Relaxed point defects in CdZnSn2N4 (I-4)

Each is one defect in a periodic cell, named by the atoms that it adds and removes. Nearby atoms may have rearranged, and its site needn't be the most stable one. Unless it was free, the lattice is the bulk crystal's, which may come from another functional.

O in place of one N atom (Cd16N63OSn32Zn16, charge +1), loosely relaxed in r2SCAN+rVV10:
128
Lattice="0 -9.7707 -9.639 -9.7707 0 -9.639 9.7707 0 -9.639" pbc="T T T"
N -1.123 -8.629 -25.397
Sn 0 -9.764 -24.089
Cd 2.443 -7.323 -24.084
N -3.735 -8.637 -22.818
N 1.15 -8.632 -22.814
N -1.153 -6.025 -22.815
Zn 2.443 -9.769 -21.683
Zn 7.327 -9.768 -21.682
Sn -0.001 -7.326 -21.684
N -6.194 -8.485 -20.56
N -1.309 -8.474 -20.562
N 3.578 -8.472 -20.56
N -3.584 -6.181 -20.554
N 1.308 -6.18 -20.561
N -1.304 -3.588 -20.559
Cd 0.001 -9.768 -19.282
Sn -2.44 -7.327 -19.275
Sn 2.442 -7.327 -19.275
Sn 7.318 -7.32 -19.272
Cd -4.882 -4.883 -19.273
Cd 0.001 -4.888 -19.281
Sn 2.441 -2.455 -19.284
O -8.393 -8.477 -17.998
N -3.591 -8.465 -17.995
N 1.293 -8.463 -17.995
N 6.176 -8.461 -17.994
N -6.196 -6.21 -17.977
N -1.292 -6.191 -17.995
N 3.593 -6.188 -17.996
N -3.592 -3.578 -17.991
N 1.296 -3.578 -17.994
N -1.289 -1.3 -17.995
Sn -2.439 -9.77 -16.868
Sn 2.441 -9.768 -16.869
Zn -4.87 -7.33 -16.866
Zn 0.001 -7.328 -16.87
Zn 4.881 -7.324 -16.867
Sn -2.439 -4.886 -16.869
Sn 2.444 -4.888 -16.868
Zn -0.004 -2.452 -16.875
Zn 9.696 -7.259 -16.797
Sn 2.494 -0.05 -16.826
N 1.126 -1.136 -15.757
N -6.024 -8.617 -15.74
N -1.135 -8.623 -15.74
N 3.75 -8.623 -15.742
N -8.636 -6.038 -15.742
N -3.751 -6.03 -15.743
N 1.135 -6.031 -15.741
N 6.019 -6.028 -15.739
N -6.022 -3.743 -15.744
N -1.134 -3.737 -15.742
N 3.748 -3.733 -15.742
N -3.748 -1.145 -15.741
Cd -2.442 -7.326 -14.467
Cd 2.443 -7.328 -14.468
Cd 7.324 -7.328 -14.462
Sn -4.884 -4.886 -14.457
Sn 0 -4.885 -14.46
Sn 4.881 -4.881 -14.454
Cd -2.443 -2.445 -14.464
Cd 2.44 -2.45 -14.455
Sn 9.765 -4.881 -14.449
Sn 4.895 -0.001 -14.444
N -3.732 -8.628 -13.171
N 1.148 -8.632 -13.175
N -6.033 -6.02 -13.176
N -1.151 -6.019 -13.176
N 3.732 -6.023 -13.171
N -8.619 -3.747 -13.175
N -3.736 -3.748 -13.179
N 1.147 -3.75 -13.174
N 6.033 -3.747 -13.174
N -6.034 -1.137 -13.177
N -1.148 -1.136 -13.183
N 3.732 -1.136 -13.176
Sn -0.007 -7.329 -12.06
Sn 4.895 -7.326 -12.057
Zn -2.444 -4.881 -12.053
Sn -4.883 -2.442 -12.053
Zn -2.439 0 -12.052
Sn -4.887 -7.324 -12.046
Zn -7.328 -4.887 -12.049
Zn 2.442 -4.88 -12.05
Zn 7.325 -4.885 -12.047
Sn 0 -2.44 -12.049
Sn 4.882 -2.444 -12.046
N -1.298 -8.464 -10.904
N -3.575 -6.179 -10.924
N 1.289 -6.184 -10.91
N -6.191 -3.588 -10.927
N -1.31 -3.585 -10.927
N 3.577 -3.594 -10.913
N -8.459 -1.286 -10.914
N -3.574 -1.298 -10.928
N 1.307 -1.296 -10.922
N 6.191 -1.296 -10.919
Sn 2.484 -7.288 -9.679
Cd -4.862 0.001 -9.652
Cd 9.73 -0.039 -9.684
Cd -4.887 -4.885 -9.646
Cd -0.011 -4.866 -9.641
Sn -2.441 -2.439 -9.639
Sn 2.443 -2.438 -9.636
Sn 7.324 -2.448 -9.639
Cd 4.88 0.001 -9.642
N -1.295 -6.183 -8.358
N -3.593 -3.577 -8.361
N 1.291 -3.578 -8.357
N -6.176 -1.299 -8.377
N -1.293 -1.305 -8.356
N 3.591 -1.305 -8.354
Sn -2.451 -4.873 -7.223
Sn 2.434 -4.875 -7.225
Zn -4.879 -2.445 -7.229
Zn -0.001 -2.438 -7.228
Zn 4.883 -2.44 -7.229
Sn 7.318 -0.001 -7.234
N -1.133 -3.737 -6.099
N -3.754 -1.141 -6.103
N 1.136 -1.146 -6.101
Cd -2.444 -2.438 -4.819
Cd 2.444 -2.44 -4.827
Sn 0 0 -4.82
Sn 4.881 -0.001 -4.821
N -1.149 -1.132 -3.531
Sn -0.001 -2.443 -2.412
Zn 2.442 -0.003 -2.424
